Relaxed structures from a DFT study of interstitial F in amorphous InGaZnO4 of low density (5.53 g/cm³)

They can include metastable forms and reference structures, such as a clean host or a free molecule. Learned potentials proposed many of the starting structures, and made any amorphous part.

A periodic cell (FGa24In24O96Zn24, charge -1), relaxed in r2SCAN:
169
Lattice="13.1285 0 0 0 13.1285 0 0 0 13.1285" pbc="T T T"
O 7.582 0.167 0.127
O 2.63 2.116 0.093
Zn 6.164 3.59 0.121
O 1.552 12.034 0.102
O 1.305 7.548 0.325
Zn 0.015 10.705 0.332
In 5.38 9.94 0.427
O 11.222 11.563 0.354
O 0.462 4.221 0.572
Ga 5.878 0.433 0.678
O 3.05 5.248 0.654
In 10.028 6.547 0.706
O 6.026 8.06 0.724
Zn 1.258 0.841 0.776
O 3.319 9.715 0.761
Zn 9.891 10.038 0.821
O 10.837 8.478 1.013
O 5.908 5.255 1.127
O 5.103 11.905 1.058
O 12.589 1.022 1.239
Zn 9.413 2.901 1.234
Zn 0.389 6.048 1.221
O 8.139 10.678 1.239
O 10.621 4.522 1.31
Ga 2.061 8.65 1.598
In 3.095 11.681 1.609
Zn 3.746 1.902 1.999
Ga 4.257 5.145 2.043
O 0.532 9.781 2.041
O 2.459 0.43 2.32
O 5.607 1.212 2.328
O 8.777 6.652 2.324
In 6.703 7.03 2.441
Zn 12.112 8.556 2.371
Zn 11.848 1.875 2.814
O 9.899 2.194 2.935
O 3.889 3.564 2.908
O 12.651 6.591 2.869
Zn 11.474 4.825 3.158
O 4.72 6.502 3.216
O 2.262 7.822 3.185
In 7.76 10.845 3.259
O 12.79 3.476 3.358
O 3.112 10.725 3.438
O 7.206 8.87 3.503
O 5.896 11.626 3.832
Ga 5.998 0.37 3.918
Zn 1.423 0.275 4.016
Zn 1.332 10.203 4.04
O 11.127 8.277 4.161
O 7.791 0.393 4.336
F 12.545 0.761 4.256
In 9.36 6.964 4.28
Ga 3.635 7.535 4.316
Ga 8.948 1.859 4.44
O 7.232 6.389 4.477
Ga 12.761 7.347 4.592
O 9.329 11.025 4.573
Ga 4.463 10.741 4.657
O 1.893 1.914 4.809
O 10.568 5.372 4.805
Ga 0.627 3.232 4.877
O 4.696 1.081 4.984
In 3.656 3.051 4.965
O 4.695 8.921 5.004
O 0.622 8.804 5.102
O 1.243 11.855 5.073
O 8.014 3.226 5.292
O 2.01 4.424 5.326
Ga 6.992 4.815 5.28
Zn 10.3 9.587 5.353
In 6.739 8.541 5.506
O 5.275 4.322 5.661
Zn 9.05 12.507 5.732
O 9.908 1.101 5.844
O 13.074 6.263 6.039
O 3.169 6.877 6.037
O 8.834 8.189 5.971
O 12.523 3.274 6.254
O 4.367 11.571 6.289
Ga 1.701 5.796 6.444
O 7.001 10.443 6.598
Ga 4.229 0.422 6.654
In 11.415 5.017 6.738
Zn 0.353 9.431 6.837
O 11.469 9.874 6.841
Ga 1.256 12.312 6.844
In 11.614 1.57 6.931
O 7.738 5.17 6.966
O 3.967 2.463 7.162
Ga 8.322 3.417 7.209
O 12.673 12.918 7.233
Ga 5.26 3.748 7.424
O 6.319 7.709 7.408
O 2.598 0.237 7.51
O 10.069 3.448 7.633
Ga 5.71 11.374 7.645
In 4.413 7.059 7.75
O 9.346 11.905 7.697
O 10.551 6.692 7.826
In 8.34 6.973 7.776
O 1.373 10.734 7.8
Zn 11.356 11.661 7.77
O 5.616 0.099 7.876
Ga 8.335 10.311 7.88
O 6.764 2.86 8.019
O 1.692 5.702 8.319
O 4.695 5.123 8.505
In 11.168 8.638 8.53
Zn 2.736 1.894 8.607
O 0.169 8.481 8.639
O 0.986 2.518 8.817
O 3.074 8.218 8.812
O 9.024 8.857 8.771
Zn 2.942 10.225 8.819
O 11.348 1.267 9.015
O 11.978 4.818 8.953
O 4.759 10.71 9.141
Zn 6.003 1.543 9.206
Ga 1.501 7.341 9.19
O 7.232 11.017 9.183
O 11.622 10.619 9.427
Zn 8.423 12.606 9.414
In 10.702 3.077 9.718
Ga 10.691 5.97 9.701
O 8.766 6.122 9.707
In 0.744 4.332 9.765
Zn 0.351 10.163 9.874
Zn 6.063 9.55 10.048
O 4.282 2.388 10.082
In 0.015 1.168 10.153
O 8.696 2.77 10.249
O 6.952 0.406 10.411
In 4.318 4.598 10.485
O 11.066 7.625 10.517
O 2.033 10.694 10.525
Zn 5.49 12.16 10.548
O 6.723 7.966 10.719
O 1.954 0.755 10.846
O 0.892 6.817 10.858
In 8.795 8.031 10.935
O 12.579 3.035 11.066
O 9.368 12.537 11.137
O 2.33 4.268 11.193
O 10.44 4.711 11.178
In 8.304 4.618 11.279
O 4.149 6.547 11.326
In 11.035 11.132 11.325
O 6.192 4.67 11.47
Ga 2.292 12.174 11.489
O 12.344 12.89 11.505
Ga 3.697 1.508 11.669
O 4.07 12.785 11.693
In 8.471 1.409 11.813
Ga 12.611 7.712 11.825
O 6.159 10.67 11.766
O 12.701 9.583 11.851
O 9.357 9.839 11.882
Zn 2.521 6.687 12.235
In 6.03 6.683 12.291
O 8.423 6.513 12.443
In 7.996 11.441 12.373
In 11.78 4.037 12.719
O 5.215 1.915 12.85
O 10.355 1.757 12.875
O 11.978 6.343 12.902
O 8.061 3.227 13.029
Ga 2.09 3.88 13.014
Ga 11.498 0.32 13.088

A periodic cell (FGa24In24O96Zn24, charge -1), relaxed in HSE06:
169
Lattice="13.1285 0 0 0 13.1285 0 0 0 13.1285" pbc="T T T"
O 7.561 0.153 0.094
O 2.602 2.132 0.062
Zn 6.179 3.59 0.124
O 1.569 12.031 0.099
O 1.357 7.541 0.344
Zn 0.028 10.703 0.321
O 11.238 11.558 0.34
In 5.363 9.927 0.407
O 0.473 4.271 0.56
O 3.086 5.224 0.646
Ga 5.885 0.415 0.698
In 10.012 6.563 0.725
O 6.03 8.062 0.724
Zn 1.262 0.836 0.778
O 3.324 9.728 0.761
Zn 9.921 10.058 0.815
O 5.921 5.255 1.143
O 10.8 8.472 1.07
O 5.108 11.886 1.053
O 12.588 1.05 1.194
Zn 9.445 2.896 1.208
Zn 0.403 6.087 1.229
O 8.169 10.697 1.248
O 10.636 4.541 1.282
Ga 2.074 8.664 1.601
In 3.11 11.688 1.606
Zn 3.781 1.905 1.97
Ga 4.269 5.129 2.047
O 0.533 9.774 2.029
O 2.482 0.432 2.301
O 5.628 1.183 2.347
O 8.762 6.638 2.337
In 6.695 7.021 2.444
Zn 12.116 8.555 2.384
Zn 11.849 1.854 2.801
O 9.902 2.219 2.938
O 3.904 3.552 2.918
O 12.664 6.594 2.884
Zn 11.49 4.817 3.156
O 4.707 6.503 3.206
O 2.283 7.902 3.215
In 7.757 10.803 3.251
O 12.784 3.453 3.379
O 3.133 10.754 3.436
O 7.183 8.852 3.51
O 5.929 11.626 3.849
Ga 6.016 0.37 3.943
Zn 1.449 0.255 4.01
Zn 1.365 10.175 4.047
F 12.572 0.654 4.137
O 11.107 8.253 4.168
In 9.347 6.937 4.286
Ga 3.649 7.538 4.321
O 7.795 0.436 4.381
Ga 8.967 1.885 4.451
O 7.222 6.369 4.473
Ga 12.733 7.339 4.611
O 9.305 11.018 4.568
Ga 4.482 10.743 4.653
O 1.889 1.901 4.814
O 10.581 5.376 4.809
Ga 0.63 3.22 4.889
O 4.701 1.073 4.999
In 3.652 3.028 4.966
O 4.703 8.925 5.007
O 0.585 8.802 5.105
O 1.275 11.836 5.084
O 8.033 3.245 5.309
O 2.014 4.4 5.345
Ga 6.981 4.809 5.29
Zn 10.283 9.577 5.339
In 6.734 8.531 5.513
O 5.273 4.294 5.664
Zn 9.048 12.523 5.712
O 9.947 1.105 5.827
O 13.074 6.239 6.032
O 3.174 6.863 6.033
O 8.817 8.164 5.962
O 12.518 3.258 6.262
O 4.379 11.569 6.285
Ga 1.701 5.788 6.437
O 6.986 10.416 6.619
Ga 4.224 0.408 6.659
In 11.415 5.007 6.738
Zn 0.33 9.447 6.834
O 11.441 9.867 6.841
Ga 1.242 12.309 6.844
In 11.612 1.57 6.955
O 7.724 5.18 6.972
O 3.967 2.452 7.175
Ga 8.316 3.438 7.221
O 12.651 12.912 7.203
Ga 5.247 3.744 7.429
O 6.304 7.684 7.4
O 2.589 0.23 7.501
O 10.06 3.462 7.647
Ga 5.7 11.364 7.649
In 4.405 7.048 7.746
O 9.329 11.907 7.687
O 10.544 6.688 7.82
In 8.331 6.975 7.776
O 1.353 10.738 7.815
Zn 11.34 11.654 7.762
O 5.598 0.087 7.891
Ga 8.328 10.317 7.884
O 6.759 2.875 8.023
O 1.671 5.708 8.311
O 4.673 5.119 8.507
In 11.153 8.638 8.521
Zn 2.731 1.875 8.608
O 0.149 8.479 8.627
O 0.992 2.517 8.847
O 3.064 8.203 8.793
O 9.016 8.855 8.759
Zn 2.938 10.211 8.831
O 11.377 1.3 9.027
O 11.978 4.824 8.953
O 4.759 10.697 9.142
Zn 5.994 1.549 9.197
Ga 1.483 7.347 9.174
O 7.228 11.018 9.186
O 11.603 10.617 9.424
Zn 8.412 12.602 9.416
In 10.706 3.091 9.724
In 0.746 4.333 9.745
Ga 10.677 5.974 9.678
O 8.759 6.13 9.704
Zn 0.345 10.183 9.835
O 4.281 2.408 10.118
Zn 6.073 9.555 10.059
In 0.016 1.197 10.195
O 8.717 2.777 10.267
O 6.952 0.422 10.402
In 4.325 4.612 10.492
O 11.055 7.627 10.493
O 2.021 10.698 10.525
Zn 5.5 12.162 10.552
O 6.738 7.976 10.745
O 1.95 0.746 10.841
O 0.891 6.86 10.853
In 8.798 8.027 10.938
O 12.574 3.069 11.079
O 9.355 12.511 11.135
O 2.32 4.325 11.183
O 10.44 4.73 11.163
In 8.311 4.617 11.286
O 4.174 6.55 11.332
In 11.03 11.133 11.317
O 6.2 4.682 11.478
Ga 2.297 12.174 11.485
O 12.327 12.896 11.492
Ga 3.695 1.51 11.684
O 4.068 12.793 11.682
In 8.466 1.399 11.808
Ga 12.589 7.729 11.78
O 12.683 9.587 11.844
O 6.167 10.672 11.776
O 9.363 9.831 11.881
Zn 2.528 6.684 12.216
In 6.041 6.686 12.296
O 8.443 6.513 12.44
In 8.003 11.426 12.385
In 11.811 4.148 12.692
O 10.301 1.692 12.887
O 5.177 1.912 12.921
O 11.971 6.393 12.898
O 8.065 3.223 13.014
Ga 2.09 3.897 13
Ga 11.491 0.313 13.08
